Relaxed structures from a DFT study of the C11b WSi2(110) / 7.1 O atoms per nm² / C11b WSi2(110) junction

They can include metastable forms and reference structures, such as a clean host or a free molecule. Learned potentials proposed many of the starting structures, and made any amorphous part.

The stack (O5Si76W38), relaxed in r2SCAN under constraints:
119
Lattice="9.0292 0 0 4.4599 7.8509 0 0 0 37" pbc="T T F"
Si 1.114 0.648 6.5
Si 5.629 0.648 6.5
W 3.372 1.963 6.5
W 7.887 1.963 6.5
Si 5.631 3.277 6.5
Si 10.145 3.277 6.5
Si 3.344 4.574 6.5
Si 7.858 4.574 6.5
W 5.602 5.888 6.5
W 10.117 5.888 6.5
Si 7.861 7.203 6.5
Si 12.375 7.203 6.5
W 0 0 8.771
W 4.515 0 8.771
Si 2.258 1.314 8.771
Si 6.773 1.314 8.771
Si 4.486 2.611 8.771
Si 9.001 2.611 8.771
W 2.23 3.925 8.771
W 6.745 3.925 8.771
Si 4.488 5.24 8.771
Si 9.003 5.24 8.771
Si 6.716 6.536 8.771
Si 11.231 6.536 8.771
Si 5.644 0.647 11.037
W 3.366 1.965 11.029
W 7.88 1.961 11
Si 5.62 3.269 11.034
Si 10.14 3.265 11.042
Si 7.866 4.577 11.028
W 5.6 5.885 11.044
W 10.123 5.88 11.028
Si 1.123 0.648 11.065
Si 3.338 4.575 11.052
Si 7.866 7.21 11.058
Si 12.36 7.194 11.071
Si 8.96 2.571 13.249
W 8.989 7.844 13.242
Si 6.796 1.314 13.286
Si 4.54 2.558 13.328
W 6.735 3.935 13.295
W 11.238 3.893 13.299
Si 4.441 5.248 13.29
Si 9.007 5.211 13.297
Si 6.755 6.578 13.304
W 4.478 7.831 13.284
Si 2.253 1.307 13.412
Si 11.231 6.588 13.493
Si 3.409 4.671 15.503
W 5.609 5.967 15.514
Si 7.935 7.241 15.481
O 4.611 7.752 15.456
W 3.509 2.044 15.566
Si 10.328 3.24 15.611
Si 5.652 3.356 15.558
Si 7.813 4.608 15.556
W 10.013 5.728 15.574
O 8.984 2.282 15.772
Si 8.687 1.01 16.81
O 12.244 7.635 17.408
O 1.007 0.797 17.727
Si 11.001 6.657 17.689
Si 2.42 1.614 17.796
Si 4.676 2.566 17.801
W 6.809 3.906 17.835
W 2.388 4.113 17.79
Si 4.607 5.235 17.802
Si 6.729 6.481 17.774
W 8.822 7.838 17.763
O 7.882 2.136 17.916
Si 9.004 5.14 17.872
Si 5.675 0.712 19.9
Si 10.15 3.315 19.918
W 10.178 5.974 20.047
Si 7.845 7.273 20.018
Si 1.081 0.686 20.087
W 3.37 2.013 20.073
W 7.895 2.039 20.097
Si 5.627 3.283 20.058
Si 7.932 4.632 20.067
Si 3.378 4.66 20.055
W 5.638 5.915 20.077
Si 12.431 7.29 20.108
W 4.539 0.053 22.323
Si 2.271 1.367 22.316
Si 6.784 1.359 22.297
Si 4.512 2.66 22.321
Si 9.035 2.671 22.298
W 6.769 3.98 22.315
W 11.28 3.979 22.326
Si 4.504 5.289 22.334
Si 9.035 5.296 22.311
Si 6.75 6.598 22.326
Si 11.26 6.601 22.318
W 9.054 0.048 22.37
Si 1.139 0.7 24.59
Si 5.654 0.7 24.59
W 3.398 2.014 24.59
W 7.912 2.014 24.59
Si 5.656 3.329 24.59
Si 10.171 3.329 24.59
Si 3.369 4.625 24.59
Si 7.884 4.625 24.59
W 5.627 5.94 24.59
W 10.142 5.94 24.59
Si 7.886 7.254 24.59
Si 12.4 7.254 24.59
W 4.54 0.052 26.861
W 9.054 0.052 26.861
Si 2.284 1.366 26.861
Si 6.798 1.366 26.861
Si 4.511 2.663 26.861
Si 9.026 2.663 26.861
W 6.77 3.977 26.861
W 11.284 3.977 26.861
Si 4.514 5.292 26.861
Si 9.028 5.292 26.861
Si 6.741 6.588 26.861
Si 11.256 6.588 26.861

The stack (O5Si76W38), relaxed in r2SCAN under constraints:
119
Lattice="9.0292 0 0 4.4599 7.8509 0 0 0 37" pbc="T T F"
Si 1.114 0.648 6.5
Si 5.629 0.648 6.5
W 3.372 1.963 6.5
W 7.887 1.963 6.5
Si 5.631 3.277 6.5
Si 10.145 3.277 6.5
Si 3.344 4.574 6.5
Si 7.858 4.574 6.5
W 5.602 5.888 6.5
W 10.117 5.888 6.5
Si 7.861 7.203 6.5
Si 12.375 7.203 6.5
W 0 0 8.771
W 4.515 0 8.771
Si 2.258 1.314 8.771
Si 6.773 1.314 8.771
Si 4.486 2.611 8.771
Si 9.001 2.611 8.771
W 2.23 3.925 8.771
W 6.745 3.925 8.771
Si 4.488 5.24 8.771
Si 9.003 5.24 8.771
Si 6.716 6.536 8.771
Si 11.231 6.536 8.771
Si 1.13 0.648 11.021
W 3.381 1.968 11.019
W 7.888 1.97 10.966
Si 10.142 3.276 11.031
Si 7.869 4.574 11.046
W 5.61 5.87 11.017
W 10.12 5.886 11.039
Si 12.342 7.196 11.042
Si 5.65 0.654 11.085
Si 5.627 3.256 11.073
Si 3.351 4.577 11.065
Si 7.872 7.202 11.072
W 4.509 7.828 13.148
Si 8.942 2.576 13.208
W 4.491 0.001 13.282
Si 2.243 1.317 13.301
W 2.214 3.898 13.289
W 6.734 3.942 13.286
Si 6.734 6.536 13.31
Si 4.545 2.569 13.382
Si 8.998 5.228 13.361
Si 4.444 5.258 13.357
Si 11.25 6.604 13.473
Si 6.856 1.264 13.654
Si 0.921 0.712 15.425
O 6.721 1.451 15.445
W 3.335 1.982 15.582
Si 5.803 3.062 15.566
Si 10.296 3.362 15.6
Si 7.77 4.62 15.603
Si 3.368 4.68 15.59
W 10.057 5.783 15.611
W 5.579 5.919 15.583
Si 7.85 7.258 15.56
O 9.139 2.206 15.747
O 13.296 7.75 16.469
Si 7.419 0.671 16.737
O 10.828 7.317 16.967
Si 2.336 1.148 17.833
Si 4.615 2.363 17.783
W 2.385 3.749 17.839
Si 4.576 4.97 17.841
Si 6.735 6.466 17.832
O 7.575 1.793 17.907
W 6.781 3.797 17.854
Si 9.108 4.978 17.886
W 8.97 7.639 17.852
Si 1.091 0.436 19.838
Si 5.701 0.425 19.993
Si 10.154 3.048 19.952
Si 3.363 4.433 20.047
W 3.401 1.767 20.079
W 7.901 1.771 20.076
Si 5.636 3.055 20.065
Si 7.938 4.388 20.063
W 5.641 5.678 20.092
W 10.155 5.681 20.136
Si 7.891 7.013 20.061
Si 12.425 7.005 20.087
Si 2.277 1.112 22.28
Si 6.814 1.114 22.291
Si 4.531 2.412 22.315
Si 9.064 2.413 22.296
W 2.274 3.721 22.345
W 6.788 3.721 22.332
Si 4.521 5.037 22.328
Si 9.05 5.036 22.312
Si 6.762 6.349 22.322
Si 11.288 6.349 22.328
W 9.019 7.659 22.335
W 4.501 7.655 22.351
Si 1.161 0.448 24.589
Si 5.675 0.448 24.589
W 3.419 1.762 24.589
W 7.934 1.762 24.589
Si 5.677 3.077 24.589
Si 10.192 3.077 24.589
Si 3.391 4.373 24.589
Si 7.905 4.373 24.589
W 5.649 5.688 24.589
W 10.164 5.688 24.589
Si 7.907 7.002 24.589
Si 12.422 7.002 24.589
Si 2.305 1.114 26.86
Si 6.82 1.114 26.86
Si 4.533 2.411 26.86
Si 9.048 2.411 26.86
W 2.277 3.725 26.86
W 6.791 3.725 26.86
Si 4.535 5.04 26.86
Si 9.05 5.04 26.86
Si 6.763 6.336 26.86
Si 11.277 6.336 26.86
W 4.507 7.651 26.86
W 9.021 7.651 26.86

The stack (O5Si76W38), relaxed in r2SCAN under constraints:
119
Lattice="9.0292 0 0 4.4599 7.8509 0 0 0 37" pbc="T T F"
Si 1.114 0.648 6.5
Si 5.629 0.648 6.5
W 3.372 1.963 6.5
W 7.887 1.963 6.5
Si 5.631 3.277 6.5
Si 10.145 3.277 6.5
Si 3.344 4.574 6.5
Si 7.858 4.574 6.5
W 5.602 5.888 6.5
W 10.117 5.888 6.5
Si 7.861 7.203 6.5
Si 12.375 7.203 6.5
W 0 0 8.771
W 4.515 0 8.771
Si 2.258 1.314 8.771
Si 6.773 1.314 8.771
Si 4.486 2.611 8.771
Si 9.001 2.611 8.771
W 2.23 3.925 8.771
W 6.745 3.925 8.771
Si 4.488 5.24 8.771
Si 9.003 5.24 8.771
Si 6.716 6.536 8.771
Si 11.231 6.536 8.771
Si 5.641 0.646 11.036
W 3.37 1.957 11.024
W 7.887 1.963 11
Si 5.623 3.269 11.023
Si 3.339 4.577 11.034
Si 7.873 4.57 11.035
W 5.6 5.888 11.034
W 10.117 5.889 11.033
Si 7.859 7.206 11.044
Si 1.118 0.659 11.068
Si 10.13 3.26 11.074
Si 12.365 7.197 11.073
Si 6.805 1.324 13.241
W 4.548 0.014 13.298
Si 4.518 2.599 13.292
W 2.228 3.914 13.277
W 6.72 3.945 13.263
Si 4.433 5.228 13.289
Si 9.002 5.203 13.309
Si 6.736 6.566 13.288
W 4.468 7.817 13.283
Si 2.235 1.302 13.412
Si 11.246 6.552 13.443
Si 8.943 2.563 13.475
Si 10.184 3.141 15.473
Si 7.83 4.459 15.55
Si 3.307 4.632 15.536
W 5.559 5.922 15.504
Si 7.75 7.165 15.476
O 4.507 7.689 15.486
Si 5.558 0.423 15.643
W 3.51 2.01 15.55
Si 5.597 3.391 15.552
W 9.974 5.756 15.572
O 7.052 1.072 15.83
Si 8.331 0.693 16.825
O 0.776 0.859 17.577
W 4.218 0.023 17.748
Si 2.241 1.535 17.712
W 11.262 4 17.747
Si 4.221 5.622 17.736
Si 4.465 2.726 17.827
W 6.796 3.795 17.796
Si 8.998 5.307 17.849
Si 6.642 6.431 17.782
O 12.323 7.208 17.805
O 7.741 2.049 17.892
Si 12.24 7.282 19.662
Si 5.549 0.661 19.879
Si 10.011 3.311 19.906
W 3.236 1.998 20.021
Si 5.498 3.289 20.023
Si 7.799 4.618 20.028
Si 3.219 4.69 19.968
W 5.504 5.896 20.029
Si 7.717 7.248 20.014
Si 0.94 0.654 20.079
W 7.758 2.023 20.067
W 9.991 5.933 20.093
Si 6.651 1.334 22.242
W 8.921 0.044 22.337
W 4.4 0.054 22.286
Si 2.134 1.356 22.28
Si 4.375 2.652 22.266
Si 8.897 2.66 22.261
W 6.628 3.968 22.287
W 11.15 3.963 22.283
Si 4.356 5.291 22.258
Si 8.898 5.282 22.264
Si 6.604 6.583 22.281
Si 11.138 6.598 22.258
Si 0.999 0.692 24.543
Si 5.514 0.692 24.543
W 3.257 2.007 24.543
W 7.772 2.007 24.543
Si 5.516 3.321 24.543
Si 10.03 3.321 24.543
Si 3.229 4.618 24.543
Si 7.744 4.618 24.543
W 5.487 5.932 24.543
W 10.002 5.932 24.543
Si 7.746 7.246 24.543
Si 12.26 7.246 24.543
W 4.4 0.044 26.814
W 8.914 0.044 26.814
Si 2.143 1.358 26.814
Si 6.658 1.358 26.814
Si 4.371 2.655 26.814
Si 8.886 2.655 26.814
W 6.63 3.969 26.814
W 11.144 3.969 26.814
Si 4.373 5.284 26.814
Si 8.888 5.284 26.814
Si 6.601 6.58 26.814
Si 11.116 6.58 26.814

The stack (O5Si76W38), relaxed in r2SCAN under constraints:
119
Lattice="9.0292 0 0 4.4599 7.8509 0 0 0 37" pbc="T T F"
Si 1.114 0.648 6.5
Si 5.629 0.648 6.5
W 3.372 1.963 6.5
W 7.887 1.963 6.5
Si 5.631 3.277 6.5
Si 10.145 3.277 6.5
Si 3.344 4.574 6.5
Si 7.858 4.574 6.5
W 5.602 5.888 6.5
W 10.117 5.888 6.5
Si 7.861 7.203 6.5
Si 12.375 7.203 6.5
W 0 0 8.771
W 4.515 0 8.771
Si 2.258 1.314 8.771
Si 6.773 1.314 8.771
Si 4.486 2.611 8.771
Si 9.001 2.611 8.771
W 2.23 3.925 8.771
W 6.745 3.925 8.771
Si 4.488 5.24 8.771
Si 9.003 5.24 8.771
Si 6.716 6.536 8.771
Si 11.231 6.536 8.771
Si 1.121 0.65 11.036
W 3.371 1.967 11.02
W 7.89 1.968 10.967
Si 5.619 3.255 11.05
Si 10.14 3.274 11.046
Si 7.871 4.582 11.034
W 5.603 5.882 11.018
W 10.127 5.889 11.04
Si 5.653 0.658 11.08
Si 3.346 4.582 11.069
Si 7.872 7.205 11.069
Si 12.347 7.204 11.051
Si 8.921 2.564 13.24
W 6.718 3.953 13.207
W 4.491 7.836 13.195
W 4.502 0.009 13.269
Si 2.219 1.309 13.317
W 11.238 3.905 13.309
Si 4.46 5.245 13.342
Si 6.744 6.534 13.311
Si 4.509 2.567 13.367
Si 9.014 5.239 13.354
Si 11.256 6.644 13.479
Si 6.82 1.335 13.64
Si 1.039 0.342 15.514
O 6.597 1.627 15.475
Si 7.922 7.244 15.548
W 3.185 1.96 15.607
Si 5.571 3.089 15.592
Si 10.258 3.401 15.597
Si 7.991 4.542 15.561
Si 3.369 4.77 15.622
W 5.795 5.647 15.57
W 10.126 5.895 15.635
O 8.663 2.971 15.765
O 8.815 0.48 16.572
Si 7.316 0.909 16.783
O 10.832 7.474 17.009
Si 4.498 2.494 17.811
Si 4.514 5.148 17.825
Si 6.623 6.615 17.83
Si 2.254 1.268 17.899
W 2.299 3.868 17.858
Si 9.046 5.174 17.919
W 8.913 7.76 17.874
O 7.396 1.988 17.999
W 6.693 3.907 17.966
Si 1.014 0.581 19.904
Si 5.629 0.56 20.039
Si 10.088 3.187 19.999
W 3.333 1.904 20.129
W 7.827 1.915 20.135
Si 5.551 3.207 20.121
Si 7.868 4.536 20.107
Si 3.287 4.575 20.064
W 5.565 5.824 20.117
Si 7.817 7.149 20.086
Si 12.351 7.15 20.113
W 10.08 5.821 20.179
Si 2.204 1.257 22.322
Si 6.738 1.259 22.338
Si 8.991 2.565 22.344
Si 4.456 2.559 22.362
W 2.202 3.868 22.386
W 6.713 3.87 22.376
Si 4.446 5.183 22.365
Si 8.977 5.182 22.356
Si 6.688 6.493 22.357
Si 11.215 6.495 22.367
W 8.944 7.804 22.376
W 13.457 7.8 22.388
Si 1.085 0.598 24.631
Si 5.6 0.598 24.631
W 3.344 1.913 24.631
W 7.858 1.913 24.631
Si 5.602 3.227 24.631
Si 10.117 3.227 24.631
Si 3.315 4.524 24.631
Si 7.83 4.524 24.631
W 5.574 5.838 24.631
W 10.088 5.838 24.631
Si 7.832 7.153 24.631
Si 12.347 7.153 24.631
Si 2.23 1.265 26.902
Si 6.744 1.265 26.902
Si 4.458 2.561 26.902
Si 8.972 2.561 26.902
W 2.201 3.876 26.902
W 6.716 3.876 26.902
Si 4.46 5.19 26.902
Si 8.974 5.19 26.902
Si 6.688 6.487 26.902
Si 11.202 6.487 26.902
W 4.431 7.801 26.902
W 8.946 7.801 26.902

The stack (O5Si78W39), relaxed in r2SCAN under constraints:
122
Lattice="9.0292 0 0 4.4599 7.8509 0 0 0 37" pbc="T T F"
Si 1.114 0.648 6.5
Si 5.629 0.648 6.5
W 3.372 1.963 6.5
W 7.887 1.963 6.5
Si 5.631 3.277 6.5
Si 10.145 3.277 6.5
Si 3.344 4.574 6.5
Si 7.858 4.574 6.5
W 5.602 5.888 6.5
W 10.117 5.888 6.5
Si 7.861 7.203 6.5
Si 12.375 7.203 6.5
W 0 0 8.771
W 4.515 0 8.771
Si 2.258 1.314 8.771
Si 6.773 1.314 8.771
Si 4.486 2.611 8.771
Si 9.001 2.611 8.771
W 2.23 3.925 8.771
W 6.745 3.925 8.771
Si 4.488 5.24 8.771
Si 9.003 5.24 8.771
Si 6.716 6.536 8.771
Si 11.231 6.536 8.771
Si 1.138 0.654 11.046
W 7.882 1.95 11
Si 5.603 3.262 11.006
Si 7.883 4.602 11.01
W 5.595 5.897 10.965
W 10.123 5.879 11.046
Si 12.345 7.187 11.029
Si 5.635 0.642 11.095
W 3.37 1.956 11.059
Si 10.153 3.273 11.069
Si 3.347 4.569 11.067
Si 7.867 7.197 11.105
W 6.737 3.955 13.092
W 8.994 0.004 13.172
Si 8.996 2.608 13.236
Si 4.54 5.257 13.252
Si 6.733 1.421 13.364
Si 4.526 2.62 13.412
W 2.248 3.918 13.374
Si 8.956 5.196 13.446
Si 6.675 6.537 13.379
Si 11.25 6.468 13.419
W 9.007 7.833 13.36
Si 2.252 1.262 13.482
O 8.891 0.013 15.219
O 6.708 3.88 15.168
O 6.662 6.663 15.443
W 6.926 0.22 15.57
O 4.638 5.361 15.61
W 3.57 1.978 15.726
O 8.828 2.636 15.675
Si 10.438 2.997 15.657
Si 3.267 4.488 15.731
W 10.082 5.716 15.741
Si 8.195 7.368 15.709
Si 5.969 2.589 16.048
Si 8.081 4.15 16.095
Si 5.172 6.818 16.176
Si 2.3 1.169 17.885
Si 6.924 1.218 18.019
Si 11.374 6.424 17.964
Si 4.581 2.507 18.11
W 2.346 3.812 18.081
Si 9.115 5.127 18.125
W 9.08 7.721 18.072
Si 9.121 2.441 18.241
W 6.866 3.807 18.311
Si 4.634 5.081 18.271
Si 6.845 6.374 18.284
W 4.574 7.693 18.318
Si 1.251 0.537 20.431
Si 5.748 0.52 20.359
W 3.481 1.836 20.426
Si 10.267 3.149 20.409
Si 3.441 4.446 20.419
W 10.237 5.763 20.437
Si 7.994 7.095 20.406
Si 12.458 7.065 20.442
W 7.992 1.84 20.461
Si 5.721 3.127 20.455
Si 7.995 4.457 20.46
W 5.717 5.759 20.487
Si 2.37 1.186 22.698
Si 6.878 1.183 22.702
Si 4.597 2.478 22.684
Si 9.117 2.484 22.692
W 2.342 3.796 22.71
W 6.857 3.797 22.721
Si 4.593 5.106 22.711
Si 9.119 5.114 22.694
Si 6.838 6.414 22.708
Si 11.344 6.412 22.699
W 4.573 7.723 22.717
W 9.089 7.725 22.706
Si 1.226 0.52 24.971
Si 5.741 0.52 24.971
W 3.484 1.834 24.971
W 7.999 1.834 24.971
Si 5.743 3.149 24.971
Si 10.257 3.149 24.971
Si 3.456 4.445 24.971
Si 7.971 4.445 24.971
W 5.714 5.76 24.971
W 10.229 5.76 24.971
Si 7.973 7.074 24.971
Si 12.487 7.074 24.971
Si 2.371 1.186 27.242
Si 6.885 1.186 27.242
Si 4.598 2.483 27.242
Si 9.113 2.483 27.242
W 2.342 3.797 27.242
W 6.857 3.797 27.242
Si 4.6 5.112 27.242
Si 9.115 5.112 27.242
Si 6.828 6.408 27.242
Si 11.343 6.408 27.242
W 4.572 7.723 27.242
W 9.087 7.723 27.242

The stack (O5Si76W38), relaxed in r2SCAN under constraints:
119
Lattice="9.0292 0 0 4.4599 7.8509 0 0 0 37" pbc="T T F"
Si 1.114 0.648 6.5
Si 5.629 0.648 6.5
W 3.372 1.963 6.5
W 7.887 1.963 6.5
Si 5.631 3.277 6.5
Si 10.145 3.277 6.5
Si 3.344 4.574 6.5
Si 7.858 4.574 6.5
W 5.602 5.888 6.5
W 10.117 5.888 6.5
Si 7.861 7.203 6.5
Si 12.375 7.203 6.5
W 0 0 8.771
W 4.515 0 8.771
Si 2.258 1.314 8.771
Si 6.773 1.314 8.771
Si 4.486 2.611 8.771
Si 9.001 2.611 8.771
W 2.23 3.925 8.771
W 6.745 3.925 8.771
Si 4.488 5.24 8.771
Si 9.003 5.24 8.771
Si 6.716 6.536 8.771
Si 11.231 6.536 8.771
W 3.37 1.962 11.024
W 7.887 1.963 10.996
Si 5.629 3.265 11.029
Si 10.139 3.264 11.039
Si 3.342 4.577 11.041
Si 7.872 4.579 11.026
W 5.603 5.89 11.033
W 10.122 5.889 11.026
Si 7.861 7.21 11.041
Si 1.121 0.652 11.071
Si 5.651 0.653 11.071
Si 12.362 7.204 11.076
Si 8.967 2.581 13.238
W 4.528 0.009 13.281
Si 4.524 2.604 13.269
W 11.229 3.89 13.292
W 6.735 3.959 13.253
Si 4.441 5.229 13.296
Si 9.001 5.215 13.326
Si 6.748 6.578 13.286
W 4.463 7.816 13.285
Si 11.241 6.538 13.414
Si 2.221 1.298 13.451
Si 6.818 1.339 13.48
Si 5.727 0.531 15.544
W 3.564 2.029 15.542
Si 5.72 3.314 15.538
Si 7.808 4.628 15.549
Si 3.386 4.662 15.526
W 5.594 5.926 15.495
Si 7.789 7.27 15.493
O 4.407 7.67 15.497
Si 10.325 3.177 15.574
W 10.025 5.773 15.564
O 9.008 2.225 15.798
Si 8.622 0.889 16.797
W 4.416 0.008 17.74
O 0.985 0.802 17.692
Si 2.449 1.516 17.732
Si 4.314 5.678 17.726
O 7.738 1.979 17.842
Si 4.588 2.736 17.803
W 6.854 3.841 17.782
W 2.35 4.013 17.753
Si 9.093 5.273 17.841
Si 6.755 6.463 17.752
O 12.478 7.28 17.798
Si 12.338 7.308 19.588
Si 5.654 0.677 19.904
Si 10.12 3.309 19.889
Si 1.05 0.674 20.046
W 3.358 2.016 20.023
W 7.856 2.032 20.042
Si 5.608 3.311 20.004
Si 7.913 4.624 20
Si 3.336 4.718 19.963
W 5.625 5.908 20.019
Si 7.824 7.271 19.986
W 10.105 5.944 20.071
Si 6.772 1.353 22.224
Si 9.012 2.678 22.24
Si 4.473 5.313 22.24
Si 9.012 5.298 22.246
Si 11.254 6.614 22.24
W 4.518 0.07 22.269
W 9.039 0.063 22.324
Si 2.247 1.374 22.264
Si 4.493 2.675 22.256
W 6.746 3.983 22.273
W 11.264 3.983 22.269
Si 6.721 6.6 22.259
Si 1.116 0.711 24.527
Si 5.63 0.711 24.527
W 3.374 2.026 24.527
W 7.889 2.026 24.527
Si 5.633 3.34 24.527
Si 10.147 3.34 24.527
Si 3.346 4.637 24.527
Si 7.86 4.637 24.527
W 5.604 5.951 24.527
W 10.119 5.951 24.527
Si 7.863 7.266 24.527
Si 12.377 7.266 24.527
W 4.517 0.063 26.798
W 9.031 0.063 26.798
Si 2.26 1.377 26.798
Si 6.775 1.377 26.798
Si 4.488 2.674 26.798
Si 9.003 2.674 26.798
W 6.746 3.988 26.798
W 11.261 3.988 26.798
Si 4.49 5.303 26.798
Si 9.005 5.303 26.798
Si 6.718 6.6 26.798
Si 11.233 6.6 26.798

The stack (O5Si76W38), relaxed in r2SCAN under constraints:
119
Lattice="9.0292 0 0 4.4599 7.8509 0 0 0 37" pbc="T T F"
Si 1.114 0.648 6.5
Si 5.629 0.648 6.5
W 3.372 1.963 6.5
W 7.887 1.963 6.5
Si 5.631 3.277 6.5
Si 10.145 3.277 6.5
Si 3.344 4.574 6.5
Si 7.858 4.574 6.5
W 5.602 5.888 6.5
W 10.117 5.888 6.5
Si 7.861 7.203 6.5
Si 12.375 7.203 6.5
W 0 0 8.771
W 4.515 0 8.771
Si 2.258 1.314 8.771
Si 6.773 1.314 8.771
Si 4.486 2.611 8.771
Si 9.001 2.611 8.771
W 2.23 3.925 8.771
W 6.745 3.925 8.771
Si 4.488 5.24 8.771
Si 9.003 5.24 8.771
Si 6.716 6.536 8.771
Si 11.231 6.536 8.771
Si 5.638 0.648 11.035
W 3.37 1.962 11.031
W 7.88 1.961 10.994
Si 5.62 3.268 11.045
Si 10.141 3.261 11.043
Si 7.863 4.575 11.037
W 5.603 5.88 11.047
W 10.12 5.876 11.027
Si 1.135 0.65 11.055
Si 3.341 4.566 11.052
Si 7.865 7.206 11.067
Si 12.365 7.191 11.053
Si 8.961 2.569 13.236
W 4.456 7.821 13.237
Si 6.791 1.316 13.263
Si 4.54 2.553 13.349
W 6.73 3.933 13.317
W 11.226 3.894 13.298
Si 4.436 5.231 13.29
Si 8.991 5.201 13.316
Si 6.754 6.582 13.332
W 8.986 7.838 13.251
Si 11.216 6.575 13.403
Si 2.226 1.297 13.468
O 13.385 7.688 15.386
Si 3.401 4.617 15.513
W 10.067 5.744 15.543
W 5.589 5.958 15.537
Si 7.936 7.329 15.542
W 3.514 2.06 15.589
Si 10.358 3.255 15.608
Si 5.661 3.403 15.611
Si 7.768 4.717 15.635
O 8.949 2.369 15.797
Si 12.028 6.99 16.116
O 7.337 0.433 17.116
Si 8.562 1.502 17.099
O 0.899 0.897 17.71
Si 6.745 6.657 17.8
W 4.397 0.179 17.858
Si 2.39 1.644 17.851
Si 4.619 2.758 17.87
W 6.75 4.163 17.939
W 11.365 4.164 17.858
Si 4.491 5.399 17.883
Si 9.093 5.472 17.899
O 8.027 2.577 18.17
Si 5.665 0.849 20.003
Si 5.58 3.459 20.148
Si 10.125 3.506 20.091
Si 7.877 4.84 20.146
Si 3.299 4.869 20.087
W 5.579 6.101 20.142
Si 7.822 7.442 20.088
Si 1.052 0.855 20.235
W 3.323 2.18 20.151
W 10.106 6.121 20.189
Si 12.364 7.466 20.165
W 7.862 2.232 20.257
W 4.483 0.231 22.42
Si 2.228 1.542 22.411
Si 6.722 1.527 22.414
Si 4.46 2.837 22.4
Si 8.984 2.852 22.417
W 11.235 4.15 22.423
W 6.711 4.156 22.416
Si 4.455 5.464 22.403
Si 8.987 5.473 22.385
Si 6.698 6.767 22.412
Si 11.213 6.775 22.409
W 8.999 0.219 22.462
Si 1.088 0.875 24.684
Si 5.603 0.875 24.684
W 3.346 2.19 24.684
W 7.861 2.19 24.684
Si 5.605 3.504 24.684
Si 10.119 3.504 24.684
Si 3.318 4.801 24.684
Si 7.833 4.801 24.684
W 5.576 6.115 24.684
W 10.091 6.115 24.684
Si 7.835 7.429 24.684
Si 12.349 7.429 24.684
W 4.489 0.227 26.955
W 9.003 0.227 26.955
Si 2.232 1.541 26.955
Si 6.747 1.541 26.955
Si 4.46 2.838 26.955
Si 8.975 2.838 26.955
W 6.719 4.152 26.955
W 11.233 4.152 26.955
Si 4.462 5.467 26.955
Si 8.977 5.467 26.955
Si 6.69 6.763 26.955
Si 11.205 6.763 26.955

The stack (O5Si76W38), relaxed in r2SCAN under constraints:
119
Lattice="9.0292 0 0 4.4599 7.8509 0 0 0 37" pbc="T T F"
Si 1.114 0.648 6.5
Si 5.629 0.648 6.5
W 3.372 1.963 6.5
W 7.887 1.963 6.5
Si 5.631 3.277 6.5
Si 10.145 3.277 6.5
Si 3.344 4.574 6.5
Si 7.858 4.574 6.5
W 5.602 5.888 6.5
W 10.117 5.888 6.5
Si 7.861 7.203 6.5
Si 12.375 7.203 6.5
W 0 0 8.771
W 4.515 0 8.771
Si 2.258 1.314 8.771
Si 6.773 1.314 8.771
Si 4.486 2.611 8.771
Si 9.001 2.611 8.771
W 2.23 3.925 8.771
W 6.745 3.925 8.771
Si 4.488 5.24 8.771
Si 9.003 5.24 8.771
Si 6.716 6.536 8.771
Si 11.231 6.536 8.771
Si 1.119 0.653 11.032
W 3.372 1.966 11.015
W 7.889 1.967 10.983
Si 7.871 4.575 11.039
W 5.603 5.878 11.012
W 10.125 5.887 11.033
Si 12.348 7.201 11.045
Si 5.654 0.656 11.077
Si 5.621 3.252 11.054
Si 10.132 3.268 11.06
Si 3.345 4.578 11.056
Si 7.871 7.202 11.061
W 6.727 3.945 13.225
W 4.486 7.824 13.182
W 4.499 0.003 13.26
Si 2.223 1.302 13.297
W 2.215 3.9 13.296
Si 4.459 5.238 13.319
Si 9.008 5.242 13.332
Si 6.742 6.533 13.289
Si 4.506 2.564 13.362
Si 8.934 2.559 13.359
Si 11.252 6.635 13.456
Si 6.809 1.314 13.607
O 6.658 1.679 15.45
Si 1.063 0.333 15.475
Si 10.102 3.343 15.516
W 5.757 5.662 15.505
Si 7.924 7.188 15.526
W 3.167 1.954 15.602
Si 5.572 3.095 15.587
Si 7.958 4.449 15.588
Si 3.325 4.697 15.56
W 10.119 5.857 15.598
O 8.868 0.703 16.491
Si 7.334 0.92 16.758
O 10.879 7.451 16.911
Si 4.36 5.176 17.717
Si 4.523 2.423 17.792
W 2.29 3.738 17.799
Si 6.781 6.5 17.764
W 8.967 7.711 17.829
Si 2.285 1.149 17.894
W 6.648 3.939 17.888
Si 9.084 5.026 17.875
O 7.398 1.968 17.99
O 4.091 6.653 18.571
Si 10.054 3.157 19.928
Si 5.613 0.529 20.02
Si 1.081 0.601 19.995
Si 7.828 7.095 20.038
Si 12.23 7.119 19.977
W 3.336 1.85 20.11
W 7.808 1.886 20.106
Si 5.545 3.171 20.076
Si 3.273 4.433 20.074
Si 7.845 4.505 20.077
W 5.584 5.782 20.089
W 10.071 5.764 20.17
Si 2.206 1.201 22.305
Si 6.735 1.201 22.301
Si 4.461 2.505 22.338
Si 8.988 2.506 22.306
W 6.711 3.814 22.342
Si 4.44 5.136 22.319
Si 8.97 5.124 22.328
Si 6.683 6.435 22.312
Si 11.209 6.428 22.34
W 4.421 7.739 22.332
W 8.941 7.751 22.345
W 2.2 3.808 22.361
Si 1.081 0.54 24.596
Si 5.595 0.54 24.596
W 3.339 1.854 24.596
W 7.854 1.854 24.596
Si 5.598 3.168 24.596
Si 10.112 3.168 24.596
Si 3.311 4.465 24.596
Si 7.825 4.465 24.596
W 5.569 5.78 24.596
W 10.084 5.78 24.596
Si 7.828 7.094 24.596
Si 12.342 7.094 24.596
Si 2.225 1.206 26.867
Si 6.74 1.206 26.867
Si 4.453 2.502 26.867
Si 8.968 2.502 26.867
W 2.197 3.817 26.867
W 6.711 3.817 26.867
Si 4.455 5.131 26.867
Si 8.97 5.131 26.867
Si 6.683 6.428 26.867
Si 11.198 6.428 26.867
W 4.427 7.742 26.867
W 8.941 7.742 26.867
